Relaxed structures from a DFT study of COS adsorbed on bare Co(0001)

They can include metastable forms and reference structures, such as a clean host or a free molecule. Learned potentials proposed many of the starting structures, and made any amorphous part.

A slab (CCo64OS, net moment 115.4 μB), relaxed in r2SCAN+rVV10 with the first 32 atoms held:
67
Lattice="9.8533 0 0 -4.9267 8.5332 0 0 0 23" pbc="T T F"
Co 0 1.422 5
Co 2.463 1.422 5
Co 4.927 1.422 5
Co 7.39 1.422 5
Co -1.232 3.555 5
Co 1.232 3.555 5
Co 3.695 3.555 5
Co 6.158 3.555 5
Co -2.463 5.689 5
Co 0 5.689 5
Co 2.463 5.689 5
Co 4.927 5.689 5
Co -3.695 7.822 5
Co -1.232 7.822 5
Co 1.232 7.822 5
Co 3.695 7.822 5
Co 1.232 0.711 7.001
Co 3.695 0.711 7.001
Co 6.158 0.711 7.001
Co 8.622 0.711 7.001
Co 0 2.844 7.001
Co 2.463 2.844 7.001
Co 4.927 2.844 7.001
Co 7.39 2.844 7.001
Co -1.232 4.978 7.001
Co 1.232 4.978 7.001
Co 3.695 4.978 7.001
Co 6.158 4.978 7.001
Co -2.463 7.111 7.001
Co 0 7.111 7.001
Co 2.463 7.111 7.001
Co 4.927 7.111 7.001
Co -1.261 3.572 9.043
Co 6.122 3.579 9.046
Co -2.506 5.706 9.05
Co -0.039 5.711 9.036
Co 4.89 5.708 9.046
Co -1.268 7.841 9.038
Co -3.727 7.85 9.047
Co -0.03 1.444 9.106
Co 4.901 1.436 9.056
Co 7.359 1.436 9.072
Co 2.423 1.45 9.092
Co 1.2 3.567 9.089
Co 3.651 3.571 9.062
Co 2.426 5.721 9.056
Co 1.2 7.846 9.08
Co 3.657 7.848 9.073
Co 3.69 0.718 10.97
Co 4.893 2.856 10.968
Co 7.353 2.878 10.963
Co -1.26 4.992 10.957
Co 1.204 5.019 10.97
Co 3.659 4.994 10.971
Co 6.123 4.992 10.975
Co -2.492 7.129 10.96
Co -0.043 7.12 10.97
Co 4.913 7.115 10.965
Co 1.211 0.685 11.066
Co 6.13 0.735 11.071
Co 8.587 0.722 11.088
Co -0.068 2.887 11.062
Co 2.451 2.872 11.103
Co 2.443 7.126 11.07
C 2.381 8.522 12.447
S 1.123 2.119 12.712
O 7.336 0.005 13.624

A slab (CCo64OS, net moment 115.2 μB), relaxed in r2SCAN+rVV10 with the first 32 atoms held:
67
Lattice="9.8533 0 0 -4.9267 8.5332 0 0 0 23" pbc="T T F"
Co 0 1.422 5
Co 2.463 1.422 5
Co 4.927 1.422 5
Co 7.39 1.422 5
Co -1.232 3.555 5
Co 1.232 3.555 5
Co 3.695 3.555 5
Co 6.158 3.555 5
Co -2.463 5.689 5
Co 0 5.689 5
Co 2.463 5.689 5
Co 4.927 5.689 5
Co -3.695 7.822 5
Co -1.232 7.822 5
Co 1.232 7.822 5
Co 3.695 7.822 5
Co 1.232 0.711 7.001
Co 3.695 0.711 7.001
Co 6.158 0.711 7.001
Co 8.622 0.711 7.001
Co 0 2.844 7.001
Co 2.463 2.844 7.001
Co 4.927 2.844 7.001
Co 7.39 2.844 7.001
Co -1.232 4.978 7.001
Co 1.232 4.978 7.001
Co 3.695 4.978 7.001
Co 6.158 4.978 7.001
Co -2.463 7.111 7.001
Co 0 7.111 7.001
Co 2.463 7.111 7.001
Co 4.927 7.111 7.001
Co 7.359 1.434 9.049
Co 6.12 3.572 9.049
Co -0.03 5.711 9.047
Co -1.266 7.846 9.045
Co -0.032 1.438 9.087
Co 2.423 1.444 9.082
Co 4.894 1.439 9.054
Co -1.258 3.568 9.061
Co 1.198 3.568 9.073
Co 3.652 3.577 9.072
Co -2.5 5.709 9.052
Co 2.43 5.714 9.05
Co 4.889 5.711 9.053
Co 1.199 7.844 9.053
Co 3.658 7.84 9.084
Co -3.732 7.854 9.069
Co 3.677 0.716 10.977
Co 6.116 0.737 10.97
Co 8.564 0.776 11.049
Co 4.894 2.864 10.974
Co 7.367 2.868 10.964
Co -1.256 4.986 10.973
Co 1.198 5.001 10.974
Co 3.667 4.979 10.981
Co 6.138 4.986 10.973
Co -2.483 7.124 10.967
Co -0.038 7.119 10.963
Co 2.38 7.093 11.032
Co 4.956 7.098 11.034
Co 1.22 0.722 11.072
Co -0.031 2.869 11.071
Co 2.435 2.861 11.072
C 1.202 2.215 12.442
S 3.669 7.787 12.658
O 1.204 2.153 13.617

A slab (CCo64OS, net moment 115 μB), relaxed in r2SCAN+rVV10 with the first 32 atoms held:
67
Lattice="9.8533 0 0 -4.9267 8.5332 0 0 0 23" pbc="T T F"
Co 0 1.422 5
Co 2.463 1.422 5
Co 4.927 1.422 5
Co 7.39 1.422 5
Co -1.232 3.555 5
Co 1.232 3.555 5
Co 3.695 3.555 5
Co 6.158 3.555 5
Co -2.463 5.689 5
Co 0 5.689 5
Co 2.463 5.689 5
Co 4.927 5.689 5
Co -3.695 7.822 5
Co -1.232 7.822 5
Co 1.232 7.822 5
Co 3.695 7.822 5
Co 1.232 0.711 7.001
Co 3.695 0.711 7.001
Co 6.158 0.711 7.001
Co 8.622 0.711 7.001
Co 0 2.844 7.001
Co 2.463 2.844 7.001
Co 4.927 2.844 7.001
Co 7.39 2.844 7.001
Co -1.232 4.978 7.001
Co 1.232 4.978 7.001
Co 3.695 4.978 7.001
Co 6.158 4.978 7.001
Co -2.463 7.111 7.001
Co 0 7.111 7.001
Co 2.463 7.111 7.001
Co 4.927 7.111 7.001
Co 3.663 3.573 9.048
Co -0.042 5.711 9.046
Co 1.193 7.849 9.044
Co -0.035 1.439 9.087
Co 2.424 1.433 9.051
Co 4.889 1.44 9.055
Co 7.364 1.446 9.082
Co -1.27 3.569 9.074
Co 1.189 3.568 9.061
Co 6.131 3.577 9.07
Co -2.499 5.713 9.051
Co 2.428 5.711 9.05
Co 4.894 5.714 9.054
Co -3.727 7.841 9.084
Co -1.269 7.845 9.053
Co 3.663 7.856 9.069
Co 3.679 0.738 10.973
Co 6.119 0.718 10.977
Co 1.226 0.777 11.049
Co 2.428 2.869 10.966
Co 4.898 2.865 10.974
Co -1.255 5.002 10.973
Co 1.199 4.986 10.972
Co 3.657 4.99 10.974
Co 6.128 4.979 10.979
Co -2.436 7.092 11.034
Co -0.017 7.12 10.962
Co 2.427 7.127 10.966
Co 4.842 7.102 11.03
Co 8.579 0.725 11.073
Co -0.027 2.868 11.067
Co 7.358 2.866 11.073
C -1.275 2.222 12.441
S -3.722 7.792 12.657
O 8.586 2.166 13.616

A slab (CCo64OS, net moment 115.3 μB), relaxed in r2SCAN+rVV10 with the first 32 atoms held:
67
Lattice="9.8533 0 0 -4.9267 8.5332 0 0 0 23" pbc="T T F"
Co 0 1.422 5
Co 2.463 1.422 5
Co 4.927 1.422 5
Co 7.39 1.422 5
Co -1.232 3.555 5
Co 1.232 3.555 5
Co 3.695 3.555 5
Co 6.158 3.555 5
Co -2.463 5.689 5
Co 0 5.689 5
Co 2.463 5.689 5
Co 4.927 5.689 5
Co -3.695 7.822 5
Co -1.232 7.822 5
Co 1.232 7.822 5
Co 3.695 7.822 5
Co 1.232 0.711 7.001
Co 3.695 0.711 7.001
Co 6.158 0.711 7.001
Co 8.622 0.711 7.001
Co 0 2.844 7.001
Co 2.463 2.844 7.001
Co 4.927 2.844 7.001
Co 7.39 2.844 7.001
Co -1.232 4.978 7.001
Co 1.232 4.978 7.001
Co 3.695 4.978 7.001
Co 6.158 4.978 7.001
Co -2.463 7.111 7.001
Co 0 7.111 7.001
Co 2.463 7.111 7.001
Co 4.927 7.111 7.001
Co -0.026 1.437 9.083
Co 2.409 1.436 9.089
Co 4.885 1.446 9.057
Co 7.351 1.446 9.054
Co -1.273 3.578 9.054
Co 1.193 3.583 9.054
Co 3.656 3.576 9.055
Co 6.118 3.578 9.067
Co -2.505 5.71 9.053
Co -0.04 5.712 9.061
Co 2.423 5.712 9.061
Co 4.889 5.713 9.056
Co -1.268 7.845 9.055
Co 1.191 7.845 9.061
Co 3.652 7.841 9.056
Co -3.736 7.862 9.088
Co 3.676 0.728 10.979
Co 6.126 0.729 10.985
Co 8.575 0.73 10.971
Co -0.041 2.878 10.967
Co 2.436 2.877 10.977
Co 4.893 2.863 10.989
Co 7.356 2.863 10.989
Co -1.264 4.997 10.985
Co 1.199 4.999 10.987
Co 3.662 4.997 10.985
Co 6.125 4.996 10.989
Co -2.486 7.114 10.968
Co -0.031 7.128 10.987
Co 2.429 7.129 10.986
Co 4.887 7.119 10.982
Co 1.2 0.729 11.134
S 1.414 0.507 13.477
C 0.479 1.648 14.053
O -0.204 2.481 14.468

A slab (CCo64OS, net moment 103.6 μB), relaxed in rev-vdW-DF2 with the first 32 atoms held:
67
Lattice="9.8918 0 0 -4.9459 8.5665 0 0 0 23.0897" pbc="T T F"
Co 0 1.428 5.019
Co 2.473 1.428 5.019
Co 4.946 1.428 5.019
Co 7.419 1.428 5.019
Co -1.237 3.569 5.019
Co 1.237 3.569 5.019
Co 3.709 3.569 5.019
Co 6.182 3.569 5.019
Co -2.473 5.711 5.019
Co 0 5.711 5.019
Co 2.473 5.711 5.019
Co 4.946 5.711 5.019
Co -3.709 7.853 5.019
Co -1.237 7.853 5.019
Co 1.237 7.853 5.019
Co 3.709 7.853 5.019
Co 1.237 0.714 7.028
Co 3.709 0.714 7.028
Co 6.182 0.714 7.028
Co 8.656 0.714 7.028
Co 0 2.855 7.028
Co 2.473 2.855 7.028
Co 4.946 2.855 7.028
Co 7.419 2.855 7.028
Co -1.237 4.997 7.028
Co 1.237 4.997 7.028
Co 3.709 4.997 7.028
Co 6.182 4.997 7.028
Co -2.473 7.139 7.028
Co 0 7.139 7.028
Co 2.473 7.139 7.028
Co 4.946 7.139 7.028
Co 0.021 1.414 9.082
Co 2.47 1.413 9.084
Co 4.955 1.423 9.068
Co 7.43 1.423 9.069
Co -1.229 3.561 9.065
Co 1.247 3.565 9.062
Co 3.72 3.562 9.066
Co 6.191 3.563 9.071
Co -2.465 5.702 9.063
Co 0.01 5.705 9.067
Co 2.482 5.705 9.068
Co 4.957 5.706 9.068
Co -1.223 7.846 9.062
Co 1.246 7.846 9.068
Co 3.718 7.845 9.064
Co -3.7 7.861 9.083
Co 3.731 0.707 11.006
Co 6.189 0.709 11.014
Co 8.645 0.71 11.001
Co -0.002 2.869 10.993
Co 2.486 2.865 10.998
Co 4.953 2.852 11.014
Co 7.424 2.852 11.016
Co -1.23 4.993 11.013
Co 1.243 4.995 11.012
Co 3.716 4.993 11.013
Co 6.189 4.991 11.014
Co -2.454 7.115 10.992
Co 0.009 7.132 11.013
Co 2.478 7.133 11.011
Co 4.946 7.121 11.004
Co 1.243 0.712 11.121
S 1.372 0.425 13.411
C 0.688 1.71 14.07
O 0.188 2.64 14.559

A slab (CCo64OS, net moment 105.9 μB), relaxed in vdW-DF2 with the first 32 atoms held:
67
Lattice="10.2031 0 0 -5.1016 8.8362 0 0 0 23.8165" pbc="T T F"
Co 0 1.472 5.178
Co 2.55 1.472 5.178
Co 5.102 1.472 5.178
Co 7.652 1.472 5.178
Co -1.276 3.681 5.178
Co 1.276 3.681 5.178
Co 3.826 3.681 5.178
Co 6.377 3.681 5.178
Co -2.55 5.891 5.178
Co 0 5.891 5.178
Co 2.55 5.891 5.178
Co 5.102 5.891 5.178
Co -3.826 8.1 5.178
Co -1.276 8.1 5.178
Co 1.276 8.1 5.178
Co 3.826 8.1 5.178
Co 1.276 0.736 7.25
Co 3.826 0.736 7.25
Co 6.377 0.736 7.25
Co 8.928 0.736 7.25
Co 0 2.945 7.25
Co 2.55 2.945 7.25
Co 5.102 2.945 7.25
Co 7.652 2.945 7.25
Co -1.276 5.155 7.25
Co 1.276 5.155 7.25
Co 3.826 5.155 7.25
Co 6.377 5.155 7.25
Co -2.55 7.363 7.25
Co 0 7.363 7.25
Co 2.55 7.363 7.25
Co 5.102 7.363 7.25
Co 0.017 1.463 9.364
Co 2.561 1.463 9.364
Co 5.115 1.465 9.359
Co 7.665 1.466 9.358
Co -1.264 3.674 9.357
Co 1.289 3.675 9.356
Co 3.84 3.674 9.358
Co 6.39 3.674 9.361
Co -2.538 5.882 9.358
Co 0.013 5.883 9.359
Co 2.564 5.883 9.36
Co 5.115 5.883 9.359
Co -3.813 8.095 9.363
Co -1.261 8.092 9.357
Co 1.289 8.092 9.36
Co 3.839 8.091 9.357
Co 1.287 0.729 11.384
Co 3.842 0.73 11.357
Co 6.387 0.73 11.361
Co 8.932 0.73 11.354
Co 0.006 2.946 11.351
Co 2.563 2.944 11.353
Co 5.112 2.939 11.361
Co 7.662 2.939 11.362
Co -1.266 5.149 11.361
Co 1.286 5.149 11.361
Co 3.836 5.148 11.361
Co 6.387 5.148 11.361
Co -2.537 7.352 11.353
Co 0.01 7.357 11.361
Co 2.561 7.357 11.361
Co 5.109 7.353 11.357
S 1.399 0.554 14.734
C 0.577 1.883 14.947
O -0.034 2.871 15.076

The free adsorbate (COS), relaxed in rev-vdW-DF2:
3
COS
O -1.263 0.305 0.021
C -0.129 0.031 0.002
S 1.393 -0.336 -0.023

The free adsorbate (COS), relaxed in vdW-DF2:
3
COS
O -1.267 0.306 0.021
C -0.131 0.031 0.002
S 1.398 -0.337 -0.023

A slab (CCo64OS, net moment 102.8 μB), relaxed in rev-vdW-DF2 with the first 32 atoms held:
67
Lattice="9.8918 0 0 -4.9459 8.5665 0 0 0 23.0897" pbc="T T F"
Co 0 1.428 5.019
Co 2.473 1.428 5.019
Co 4.946 1.428 5.019
Co 7.419 1.428 5.019
Co -1.237 3.569 5.019
Co 1.237 3.569 5.019
Co 3.709 3.569 5.019
Co 6.182 3.569 5.019
Co -2.473 5.711 5.019
Co 0 5.711 5.019
Co 2.473 5.711 5.019
Co 4.946 5.711 5.019
Co -3.709 7.853 5.019
Co -1.237 7.853 5.019
Co 1.237 7.853 5.019
Co 3.709 7.853 5.019
Co 1.237 0.714 7.028
Co 3.709 0.714 7.028
Co 6.182 0.714 7.028
Co 8.656 0.714 7.028
Co 0 2.855 7.028
Co 2.473 2.855 7.028
Co 4.946 2.855 7.028
Co 7.419 2.855 7.028
Co -1.237 4.997 7.028
Co 1.237 4.997 7.028
Co 3.709 4.997 7.028
Co 6.182 4.997 7.028
Co -2.473 7.139 7.028
Co 0 7.139 7.028
Co 2.473 7.139 7.028
Co 4.946 7.139 7.028
Co -1.233 3.568 9.047
Co -3.702 7.847 9.044
Co 0.007 1.425 9.082
Co 2.474 1.428 9.087
Co 4.954 1.423 9.058
Co 7.424 1.422 9.076
Co 1.242 3.56 9.086
Co 3.713 3.564 9.054
Co 6.186 3.568 9.058
Co -2.469 5.707 9.065
Co 0.002 5.707 9.055
Co 2.478 5.711 9.06
Co 4.952 5.706 9.057
Co -1.234 7.846 9.055
Co 1.242 7.851 9.077
Co 3.712 7.853 9.075
Co 3.735 0.7 11.006
Co 4.955 2.85 10.996
Co 7.419 2.865 10.991
Co -1.231 4.996 10.995
Co 1.241 5.016 11.005
Co 3.714 4.996 10.995
Co 6.185 4.993 11.002
Co -2.466 7.134 10.995
Co -0.007 7.13 10.999
Co 4.959 7.127 10.986
Co 1.24 0.669 11.052
Co 6.184 0.712 11.065
Co 8.651 0.708 11.077
Co -0.029 2.871 11.053
Co 2.507 2.869 11.069
Co 2.479 7.129 11.063
C 2.41 8.561 12.434
S 1.229 2.118 12.674
O 2.469 8.547 13.618

A slab (CCo64OS, net moment 105.3 μB), relaxed in vdW-DF2 with the first 32 atoms held:
67
Lattice="10.2031 0 0 -5.1016 8.8362 0 0 0 23.8165" pbc="T T F"
Co 0 1.472 5.178
Co 2.55 1.472 5.178
Co 5.102 1.472 5.178
Co 7.652 1.472 5.178
Co -1.276 3.681 5.178
Co 1.276 3.681 5.178
Co 3.826 3.681 5.178
Co 6.377 3.681 5.178
Co -2.55 5.891 5.178
Co 0 5.891 5.178
Co 2.55 5.891 5.178
Co 5.102 5.891 5.178
Co -3.826 8.1 5.178
Co -1.276 8.1 5.178
Co 1.276 8.1 5.178
Co 3.826 8.1 5.178
Co 1.276 0.736 7.25
Co 3.826 0.736 7.25
Co 6.377 0.736 7.25
Co 8.928 0.736 7.25
Co 0 2.945 7.25
Co 2.55 2.945 7.25
Co 5.102 2.945 7.25
Co 7.652 2.945 7.25
Co -1.276 5.155 7.25
Co 1.276 5.155 7.25
Co 3.826 5.155 7.25
Co 6.377 5.155 7.25
Co -2.55 7.363 7.25
Co 0 7.363 7.25
Co 2.55 7.363 7.25
Co 5.102 7.363 7.25
Co 5.111 1.466 9.339
Co -1.268 3.675 9.337
Co 3.825 3.671 9.347
Co 6.381 3.678 9.344
Co 0.002 5.883 9.335
Co 2.558 5.892 9.347
Co 5.108 5.883 9.344
Co -3.819 8.097 9.335
Co -1.273 8.091 9.334
Co 0.008 1.467 9.391
Co 2.547 1.474 9.389
Co 7.654 1.462 9.364
Co 1.28 3.664 9.387
Co -2.547 5.882 9.352
Co 1.282 8.098 9.372
Co 3.827 8.097 9.361
Co 3.866 0.714 11.336
Co 5.113 2.933 11.337
Co 7.649 2.959 11.328
Co 6.377 5.148 11.347
Co -1.271 5.15 11.336
Co 1.279 5.182 11.336
Co 3.83 5.153 11.337
Co -0.018 7.346 11.335
Co 5.117 7.344 11.325
Co -2.543 7.356 11.335
Co 1.28 0.674 11.433
Co 6.374 0.735 11.436
Co 8.918 0.724 11.414
Co -0.043 2.969 11.433
Co 2.558 7.348 11.426
Co 2.596 2.961 11.451
C 7.504 0.005 12.842
S 1.259 2.182 13.087
O 2.509 8.818 14.022
